Relaxed surfaces of Bi2In2Se5 (P-3m1)

Miller indices refer to the conventional cell with roughly a = 4.2 Å, c = 16.9 Å. A slab's termination, or an adsorbate's site, needn't be the most stable one. Unless it was free, the lattice is the bulk crystal's, which may come from another functional.

A (0001) slab (2 Bi, 2 In and 5 Se atoms), relaxed in RPBE:
9
Lattice="4.1567 0 0 -2.0784 3.5998 0 0 0 28.1926" pbc="T T F"
Se 2.078 1.2 6.984
Bi 0 0 8.566
Se 0 2.4 10.609
In 2.078 1.2 12.356
Se 0 0 14.096
In 0 2.4 15.836
Se 2.078 1.2 17.583
Bi 0 0 19.627
Se 0 2.4 21.208

A (0001) slab with CO added as an adsorbate (6 Bi, 1 C, 6 In, 1 O and 15 Se atoms), relaxed in RPBE with the first 21 atoms held:
29
Lattice="0 7.1997 0 -6.2351 3.5998 0 0 0 28.1926" pbc="T T F"
Se -2.078 1.2 5.734
Se -4.157 4.8 5.734
Se 0 4.8 5.734
Bi 0 0 7.316
Bi -2.078 3.6 7.316
Bi -4.157 7.2 7.316
Se -4.157 2.4 9.359
Se 0 2.4 9.359
Se -2.078 6 9.359
In -2.078 1.2 11.106
In -4.157 4.8 11.106
In 0 4.8 11.106
Se 0 0 12.846
Se -2.078 3.6 12.846
Se -4.157 7.2 12.846
In -4.157 2.4 14.586
In 0 2.4 14.586
In -2.078 6 14.586
Se -2.078 1.2 16.333
Se -4.157 4.8 16.333
Se 0 4.8 16.333
Bi -2.079 3.599 18.376
Bi -4.156 7.199 18.376
Bi 0 7.198 18.377
Se -4.157 2.399 19.959
Se 0 2.399 19.958
Se -2.079 5.999 19.96
O -5.94 8.071 23.994
C -5.929 7.026 24.45

A (0001) slab with CO2H added as an adsorbate (6 Bi, 1 C, 1 H, 6 In, 2 O and 15 Se atoms), relaxed in RPBE with the first 21 atoms held:
31
Lattice="0 7.1997 0 -6.2351 3.5998 0 0 0 28.1926" pbc="T T F"
Se -2.078 1.2 5.734
Se -4.157 4.8 5.734
Se 0 4.8 5.734
Bi 0 0 7.316
Bi -2.078 3.6 7.316
Bi -4.157 7.2 7.316
Se -4.157 2.4 9.359
Se 0 2.4 9.359
Se -2.078 6 9.359
In -2.078 1.2 11.106
In -4.157 4.8 11.106
In 0 4.8 11.106
Se 0 0 12.846
Se -2.078 3.6 12.846
Se -4.157 7.2 12.846
In -4.157 2.4 14.586
In 0 2.4 14.586
In -2.078 6 14.586
Se -2.078 1.2 16.333
Se -4.157 4.8 16.333
Se 0 4.8 16.333
Bi -4.269 7.278 18.207
Bi -2.09 3.499 18.332
Bi -6.155 3.665 18.298
Se -6.225 5.995 19.918
Se -4.161 9.585 19.912
Se -2.024 5.992 20.087
C -1.519 5.733 22.073
H -1.222 7.627 22.061
O -1.548 4.659 22.599
O -1.19 6.881 22.693

A (0001) slab (6 Bi, 6 In and 15 Se atoms), relaxed in RPBE with the first 21 atoms held:
27
Lattice="0 7.1997 0 -6.2351 3.5998 0 0 0 28.1926" pbc="T T F"
Se -2.078 1.2 5.734
Se -4.157 4.8 5.734
Se 0 4.8 5.734
Bi 0 0 7.316
Bi -2.078 3.6 7.316
Bi -4.157 7.2 7.316
Se -4.157 2.4 9.359
Se 0 2.4 9.359
Se -2.078 6 9.359
In -2.078 1.2 11.106
In -4.157 4.8 11.106
In 0 4.8 11.106
Se 0 0 12.846
Se -2.078 3.6 12.846
Se -4.157 7.2 12.846
In -4.157 2.4 14.586
In 0 2.4 14.586
In -2.078 6 14.586
Se -2.078 1.2 16.333
Se -4.157 4.8 16.333
Se 0 4.8 16.333
Bi 0 0 18.374
Bi -2.078 3.6 18.373
Bi -4.156 7.2 18.377
Se -4.156 2.4 19.959
Se 0 2.401 19.959
Se -2.079 5.999 19.959
